Relaxed surfaces of TiO2 (C2/m)

Miller indices refer to the conventional cell with roughly a = 20.7 Å, b = 3.0 Å, c = 17.9 Å, beta = 111.0°. A slab's termination, or an adsorbate's site, needn't be the most stable one. Unless it was free, the lattice is the bulk crystal's, which may come from another functional.

A (20-1) slab (48 O and 24 Ti atoms), relaxed in r2SCAN with the first 42 atoms held:
72
Lattice="2.9908 0 0 1.4954 16.9742 0 0 0 33.9769" pbc="T T F"
O 2.991 4.595 11.636
O 1.495 10.474 11.995
Ti 1.495 12.432 11.987
Ti 2.991 6.44 12.126
O 2.991 16.284 12.132
O 2.991 8.4 12.4
O 1.495 14.021 13.127
Ti 1.495 15.979 13.114
O 1.495 2.804 13.223
O 1.495 6.185 13.422
Ti 2.991 9.984 13.531
O 2.991 11.942 13.518
O 2.991 0.589 14.245
Ti 2.991 2.549 14.519
O 1.495 9.679 14.513
O 2.991 15.489 14.65
Ti 2.991 13.531 14.658
O 2.991 4.393 15.009
Ti 1.495 5.689 15.265
O 1.495 13.221 15.637
O 1.495 2.105 15.68
O 2.991 6.849 15.712
Ti 1.495 0.117 15.763
O 1.495 16.812 16.751
O 1.495 5.411 17.226
Ti 2.991 6.933 17.701
O 1.495 7.924 17.976
O 2.991 3.312 18.545
Ti 1.495 4.303 18.82
O 2.991 5.825 19.295
O 1.495 11.398 19.769
O 1.495 4.387 20.809
O 2.991 9.131 20.84
Ti 2.991 11.119 20.757
O 1.495 14.989 20.884
Ti 2.991 5.547 21.256
O 1.495 6.843 21.512
O 2.991 12.721 21.871
Ti 2.991 14.679 21.863
O 2.991 1.557 22.007
Ti 1.495 8.687 22.002
O 1.495 10.647 22.276
O 2.991 3.095 7.29
Ti 1.495 4.468 7.747
O 2.991 5.539 7.653
O 1.495 1.052 8.665
Ti 2.991 2.052 8.84
O 1.495 3.643 9.386
O 2.991 9.151 9.893
O 2.991 2.175 10.903
Ti 1.495 8.871 10.882
O 1.495 6.886 10.961
O 2.991 12.742 11.008
Ti 1.495 3.28 11.385
Ti 1.495 1.257 22.991
O 2.991 16.255 23.003
O 2.991 5.075 23.098
O 2.991 8.465 23.321
Ti 1.495 12.239 23.41
O 1.495 14.179 23.395
O 1.495 2.819 24.118
Ti 1.495 4.822 24.416
O 2.991 11.908 24.384
O 2.991 0.746 24.523
Ti 1.495 15.776 24.534
O 1.495 6.595 24.971
Ti 2.991 8.025 25.119
O 2.991 15.455 25.512
Ti 2.991 2.353 25.628
O 2.991 4.33 25.557
O 1.495 8.891 25.743
O 1.495 2.077 26.623

A (10-1) slab (48 O and 24 Ti atoms), relaxed in r2SCAN:
72
Lattice="2.9908 0 0 0 21.6099 0 0 0 28.8461" pbc="T T F"
O 0 13.497 6.854
O 0 9.7 7.611
O 1.495 15.722 7.826
Ti 1.495 13.616 7.909
O 1.495 18.161 7.883
Ti 0 16.843 8.171
O 0 6.078 8.412
Ti 1.495 9.967 8.608
O 1.495 11.886 8.753
O 0 2.43 9.178
Ti 1.495 6.34 9.407
O 0 13.939 9.355
O 0 20.106 9.394
O 1.495 8.242 9.601
Ti 1.495 19.112 9.568
O 0 17.399 9.887
Ti 1.495 2.693 10.171
O 0 10.29 10.167
Ti 0 12.356 10.335
O 1.495 4.595 10.387
O 0 6.633 10.987
O 1.495 0.954 11.203
Ti 0 8.661 11.154
O 1.495 12.495 11.35
O 1.495 18.815 11.475
O 0 2.971 11.747
Ti 0 4.98 11.942
Ti 0 17.301 11.931
O 1.495 16.303 12.143
O 1.495 8.825 12.166
Ti 0 1.173 12.402
O 0 20.855 12.86
O 1.495 5.135 12.962
Ti 1.495 19.67 13.308
O 0 18.386 13.516
O 1.495 1.494 13.705
O 1.495 20.116 15.141
O 0 3.224 15.33
Ti 1.495 1.94 15.538
O 1.495 16.475 15.884
O 0 0.755 15.986
Ti 0 20.437 16.444
O 1.495 5.307 16.703
O 1.495 12.785 16.68
Ti 0 4.308 16.915
Ti 0 16.63 16.904
O 0 18.638 17.099
O 1.495 2.795 17.371
O 1.495 9.115 17.496
O 1.495 20.656 17.643
Ti 0 12.949 17.692
O 0 14.977 17.859
Ti 0 9.254 18.511
O 1.495 17.015 18.459
O 0 11.32 18.679
Ti 1.495 18.917 18.675
O 0 4.211 18.959
O 1.495 13.368 19.245
Ti 1.495 2.498 19.278
Ti 1.495 15.27 19.44
O 0 1.504 19.452
O 0 7.671 19.492
O 0 19.18 19.668
O 1.495 9.724 20.093
Ti 1.495 11.643 20.238
O 0 15.532 20.435
Ti 0 4.767 20.675
Ti 1.495 7.994 20.937
O 1.495 3.449 20.963
O 1.495 5.888 21.02
O 0 11.91 21.235
O 0 8.113 21.992

A (40-3) slab (72 O and 36 Ti atoms), relaxed in r2SCAN with the first 48 atoms held:
108
Lattice="2.9908 0 0 1.4954 37.5187 0 0 0 29.1132" pbc="T T F"
O 1.495 14.85 11.668
O 1.495 18.563 11.819
O 2.991 34.268 11.818
O 1.495 0.507 11.948
O 1.495 22.32 11.949
O 1.495 4.219 12.1
O 1.495 7.878 12.233
O 1.495 26.144 12.765
Ti 2.991 27.173 12.77
O 1.495 28.766 12.827
Ti 1.495 34.258 12.845
Ti 2.991 0.465 12.974
Ti 2.991 4.184 13.127
Ti 1.495 11.199 13.443
O 1.495 32.362 13.448
Ti 2.991 7.972 13.55
O 2.991 9.881 13.537
O 1.495 36.097 13.497
O 2.991 12.435 13.569
O 2.991 2.298 13.656
O 2.991 6.009 13.802
O 2.991 34.203 14.434
O 1.495 0.396 14.58
O 1.495 4.115 14.738
O 2.991 27.778 14.666
O 2.991 30.331 14.698
Ti 2.991 32.24 14.685
O 1.495 7.85 14.787
Ti 1.495 29.014 14.792
Ti 2.991 36.029 15.108
Ti 1.495 2.229 15.261
Ti 1.495 5.954 15.391
O 1.495 11.446 15.408
Ti 2.991 13.039 15.466
O 1.495 14.068 15.47
O 1.495 32.335 16.003
O 1.495 35.993 16.136
O 2.991 2.187 16.287
O 1.495 17.892 16.286
O 2.991 5.945 16.417
O 1.495 21.65 16.416
O 1.495 25.362 16.567
O 1.495 29.021 16.7
O 2.991 9.769 17.233
Ti 1.495 10.797 17.238
O 2.991 12.391 17.295
Ti 2.991 17.882 17.312
Ti 2.991 21.608 17.442
O 2.991 13.125 7.358
O 2.991 16.887 7.481
O 2.991 20.566 7.621
O 2.991 24.315 7.757
Ti 1.495 13.155 8.391
Ti 1.495 16.866 8.512
Ti 1.495 20.546 8.654
Ti 1.495 24.214 8.82
O 1.495 26.441 8.825
O 1.495 11.237 8.99
O 1.495 14.965 9.031
Ti 2.991 27.547 9.142
O 1.495 28.907 9.123
O 1.495 18.671 9.19
O 1.495 22.381 9.279
O 2.991 6.813 10.013
O 2.991 13.073 9.973
O 2.991 9.228 10.147
O 2.991 16.781 10.112
Ti 2.991 11.11 10.197
O 2.991 20.509 10.253
O 2.991 24.249 10.292
Ti 1.495 7.829 10.369
Ti 2.991 14.925 10.641
Ti 2.991 18.665 10.799
Ti 2.991 22.459 10.919
O 2.991 27.818 10.927
Ti 1.495 29.49 10.996
O 2.991 30.499 11.041
O 1.495 11.181 11.574
Ti 2.991 25.324 17.598
O 2.991 16.086 17.947
Ti 1.495 32.354 17.914
O 2.991 19.784 17.999
Ti 2.991 29.114 18.04
O 2.991 31.035 18.003
O 2.991 23.485 18.132
O 2.991 33.562 18.068
O 2.991 27.184 18.274
O 1.495 17.935 18.973
O 1.495 11.406 19.137
Ti 2.991 12.742 19.083
O 1.495 21.611 19.055
O 1.495 25.302 19.208
O 1.495 13.873 19.348
O 1.495 29.027 19.265
Ti 1.495 16.086 19.403
Ti 1.495 19.738 19.615
Ti 1.495 23.403 19.74
Ti 1.495 27.109 19.866
O 1.495 32.556 19.924
O 1.495 35.254 19.902
Ti 2.991 34.243 20.007
O 2.991 15.971 20.472
O 2.991 19.737 20.646
O 2.991 23.388 20.769
O 2.991 27.122 20.894
Ti 1.495 32.22 21.729
O 2.991 33.667 21.785
O 2.991 31.219 22.117

A (001) slab (24 O and 12 Ti atoms), relaxed in r2SCAN with the first 15 atoms held:
36
Lattice="2.9908 0 0 -1.4954 10.128 0 0 0 30.0911" pbc="T T F"
Ti 1.495 0.459 11.852
O 1.495 4.193 11.892
O 0 1.843 12.669
O 1.495 0.033 13.763
Ti 0 1.421 14.581
O 1.495 7.818 14.587
O 1.495 2.312 15.097
Ti 0 8.719 15.078
O 1.495 10.095 15.875
O 0 8.359 17.035
O 1.495 5.298 17.577
Ti 1.495 9.393 17.725
O 0 2.852 18.122
O 1.495 0.472 18.262
Ti 0 4.81 18.482
O 1.495 3.597 7.284
Ti 0 4.856 7.982
O 1.495 5.926 8.084
O 0 1.315 8.186
Ti 1.495 2.247 8.586
O 0 3.743 9.449
O 1.495 1.932 10.57
O 1.495 9.699 11.337
Ti 0 3.291 11.382
Ti 1.495 2.171 19.123
O 1.495 8.522 19.419
O 1.495 3.983 19.85
O 0 6.093 19.904
O 0 1.639 20.372
Ti 0 7.995 20.647
Ti 1.495 5.313 21.279
O 1.495 7.246 21.649
O 0 9.587 21.582
Ti 0 0.837 22.027
O 0 4.808 22.182
O 1.495 1.544 22.826
